Relaxed structures: Gd on InAs(110)

The contact is strained to fit the semiconductor's face, in one or more orientations, and the learned potential PET-MAD chose the terminations. DFT then relaxed each cell, with the semiconductor's middle held.

A periodic cell with two interfaces (As58Gd42In56), relaxed in r2SCAN:
156
Lattice="8.6379 6.1079 0 -8.6379 6.1079 0 -2.5644 5.0474 41.2988" pbc="T T T"
In -4.319 6.108 1.08
In 0 6.108 1.08
In 4.319 6.108 1.08
As -6.478 7.635 1.08
As -2.159 7.635 1.08
As 2.159 7.635 1.08
As 6.478 7.635 1.08
In 0 12.216 1.08
In -2.16 3.054 3.239
In 2.16 3.054 3.239
As -4.319 4.581 3.239
As 0 4.581 3.239
As 4.319 4.581 3.239
In -2.159 9.162 3.239
In 2.159 9.162 3.239
As 0 10.689 3.239
In -4.319 6.108 5.399
In 0 6.108 5.399
In 4.319 6.108 5.399
As -6.478 7.635 5.399
As -2.16 7.635 5.399
As 2.16 7.635 5.399
As 6.478 7.635 5.399
In 0 12.216 5.399
In -2.245 3.148 7.549
In 2.331 3.111 7.487
As -4.346 4.699 7.55
In 2.166 9.168 7.487
As -0.071 10.552 7.47
As 4.371 4.742 7.623
As 0.057 4.626 7.696
In -2.267 9.025 7.717
As -6.302 7.463 9.461
In 0.048 12.095 9.578
In -0.245 6.497 9.734
In 4.193 6.274 9.879
As 2.081 7.939 9.887
In -3.021 7.37 9.957
Gd 0.12 3.078 10.212
As -2.679 2.713 10.275
Gd -4.959 4.434 10.295
In -2.087 12.469 11.434
As 1.472 11.261 11.854
Gd -5.409 7.676 12.2
Gd 0.142 8.789 12.154
As -2.717 8.766 12.366
As -3.64 5.354 12.671
In -0.293 5.659 12.736
As 0.717 3.02 13.008
In 3.433 7.387 13.241
Gd -2.305 3.004 13.329
Gd 0.058 12.582 13.909
Gd -3.078 10.993 14.067
Gd 2.841 10.394 14.194
In 2.418 4.688 14.616
Gd -2.842 6.943 14.749
As -0.291 9.949 15.111
In 1.312 7.635 15.234
In -6.083 7.401 15.518
As 6.587 7.291 15.613
In -0.378 5.265 15.85
In -4.193 9.492 16.598
As -4.61 5.06 16.811
Gd 4.19 8.317 16.853
Gd 1.151 11.126 17.388
Gd -1.155 8.366 17.488
Gd -8.748 8.525 17.536
Gd 2.081 5.41 17.851
Gd -2.414 11.785 17.936
Gd -2.168 5.17 18.393
Gd -5.068 7.347 18.527
As 1.733 8.374 18.617
As 5.973 8.454 19.173
Gd -3.777 9.805 20.108
Gd 3.522 10.294 20.128
Gd -0.106 9.943 20.346
Gd 3.697 6.947 20.407
Gd 0.181 6.737 20.494
Gd -7.189 6.946 20.652
Gd -6.956 10.192 21.227
Gd -2.999 6.868 21.401
Gd -1.749 12.563 21.472
Gd -1.933 3.836 21.557
As -4.589 11.049 22.736
In 0.906 11.334 23.058
As -0.006 5.47 23.214
In 3.843 10.916 23.212
Gd -5.396 7.925 23.429
Gd 4.735 7.779 23.666
Gd 1.026 8.234 23.755
Gd -8.83 8.707 24.058
Gd -2.593 9.929 24.537
As -1.536 12.445 24.546
Gd -2.164 6.25 24.896
Gd -6.29 10.955 25.565
As 6.171 9.659 25.66
As 2.936 7.61 25.754
As -6.912 8.119 25.968
As -0.579 8.668 26.046
Gd 0.679 11.508 26.225
In -4.304 7.87 26.543
Gd -3.057 13.2 26.846
In 3.684 10.224 26.867
As -3.961 10.529 27.144
Gd 1.303 7.759 28.045
Gd -1.682 4.225 28.326
As -7.442 11.002 28.29
Gd -1.712 9.731 28.547
Gd -6.846 8.275 28.845
In -0.938 12.936 28.943
In -4.171 6.229 28.985
In 1.452 11.043 29.16
As -1.293 7.094 29.398
In -3.701 14.281 29.625
Gd -4.94 11.186 29.823
Gd 0.126 5.297 31.046
As 6.385 9.754 31.295
In 2.684 7.506 31.361
In -4.471 7.8 31.41
As -2.813 9.94 31.445
In -0.31 13.997 31.498
As 1.573 9.868 31.562
In -0.66 8.457 31.681
As -6.615 9.427 31.688
In -2.575 4.924 33.651
As -4.639 6.554 33.745
As -0.386 6.556 33.67
In -2.601 11.227 33.749
As -4.698 12.84 33.663
In -6.672 11.154 33.836
In 1.795 11.225 33.806
As -0.394 12.687 33.778
In -4.724 8.101 35.9
In -0.405 8.101 35.9
As -6.883 9.628 35.9
As -2.564 9.628 35.9
As 1.755 9.628 35.9
In -4.724 14.209 35.9
In -0.405 14.209 35.9
As -2.564 15.736 35.9
In -2.564 5.047 38.06
As -4.724 6.574 38.06
As -0.405 6.574 38.06
In -6.883 11.155 38.06
In -2.564 11.155 38.06
In 1.755 11.155 38.06
As -4.724 12.682 38.06
As -0.405 12.682 38.06
In -4.724 8.101 40.219
In -0.405 8.101 40.219
As -6.883 9.628 40.219
As -2.564 9.628 40.219
As 1.755 9.628 40.219
In -4.724 14.209 40.219
In -0.405 14.209 40.219
As -2.564 15.736 40.219

A periodic cell with two interfaces (As42Gd35In38), relaxed in r2SCAN:
115
Lattice="4.319 6.1079 0 -8.6379 6.1079 0 -4.5695 0.3688 41.1537" pbc="T T T"
As -2.159 1.527 1.08
In -8.638 6.108 1.08
In -4.319 6.108 1.08
In 0 6.108 1.08
As -6.478 7.635 1.08
As -2.16 7.635 1.08
In -2.159 3.054 3.239
As -4.319 4.581 3.239
As 0 4.581 3.239
In -6.478 9.162 3.239
In -2.16 9.162 3.239
As -4.319 10.689 3.239
As -2.159 1.527 5.399
In -8.638 6.108 5.399
In -4.319 6.108 5.399
In 0 6.108 5.399
As -6.478 7.635 5.399
As -2.16 7.635 5.399
As -4.236 4.342 7.229
In -6.596 9.275 7.422
As -0.122 4.619 7.617
As -4.353 10.699 7.645
In -2.163 9.035 7.69
In -2.096 2.803 7.781
In -4.442 5.732 9.361
As -6.548 7.492 9.487
In -8.838 6.067 9.931
In 0.558 5.125 10.158
Gd -4.434 9.144 10.337
In -2.602 1.661 10.415
In -1.115 9.198 10.41
As -3.01 6.987 11.366
Gd -8.147 8.591 11.825
Gd -2.632 4.344 11.912
Gd -5.859 6.054 12.122
Gd -6.147 11.706 12.731
Gd -0.685 7.467 13.036
As -5.469 8.858 13.035
As -0.21 4.614 13.676
As -4.584 4.037 14.007
As -8.088 6.7 14.186
Gd -3.297 9.847 14.497
Gd -1.918 2.647 14.994
Gd -5.119 6.446 15.44
Gd -6.917 9.152 15.526
As -2.384 7.298 15.581
Gd 0.367 5.992 16.165
Gd -4.969 3.026 16.824
Gd -8.956 6.142 16.956
As -0.416 3.357 17.402
Gd -2.588 5.418 17.752
Gd -4.03 8.683 17.993
Gd -6.057 5.487 18.643
Gd -2.464 2.027 18.887
Gd 0.03 5.234 19.727
Gd -7.433 8.342 19.654
Gd -1.476 8.555 20.293
Gd -9.3 5.231 20.719
Gd -3.262 5.708 21.003
As -4.678 8.357 21.024
Gd -1.55 2.77 22.048
Gd -6.174 5.929 22.231
As -4.482 3.481 22.573
Gd 0.048 6.55 23.029
Gd -6.583 9.205 23.405
Gd -2.938 8.995 23.697
Gd -9.174 6.136 24.299
Gd -3.038 5.221 24.413
As -0.403 3.804 24.482
In -6.108 6.155 25.159
In -2.682 2.218 25.411
As -1.394 7.445 25.536
As -5.326 9.849 25.967
Gd 0.736 5.568 26.441
Gd -3.864 7.45 27.066
Gd -7.949 8.338 27.059
In -2.07 4.353 27.435
As -6.303 6.116 27.856
Gd -8.939 4.952 28.567
In -2.575 1.483 28.687
Gd -4.967 3.778 28.812
In -7.76 10.429 29.424
As -3.205 8.711 29.505
In -2.606 6.107 29.76
As -8.78 7.572 29.906
Gd -5.984 7.531 30.451
In -2.435 3.031 31.233
As -0.77 5.15 31.344
As -4.774 5.031 31.43
In -5.902 10.642 31.824
In -7.25 3.967 31.909
As -6.73 8.151 33.376
In -8.942 6.454 33.519
In -0.268 6.485 33.605
As -11.088 8.023 33.623
As -2.412 8.036 33.594
In -4.596 6.567 33.697
In -6.729 3.423 35.755
In -2.41 3.423 35.755
As -8.888 4.95 35.755
As -4.569 4.95 35.755
In -6.729 9.531 35.755
As -8.888 11.058 35.755
In -8.888 6.477 37.914
In -4.569 6.477 37.914
In -0.25 6.477 37.914
As -11.048 8.004 37.914
As -6.729 8.004 37.914
As -2.41 8.004 37.914
In -6.729 3.423 40.074
In -2.41 3.423 40.074
As -8.888 4.95 40.074
As -4.569 4.95 40.074
In -6.729 9.531 40.074
As -8.888 11.058 40.074
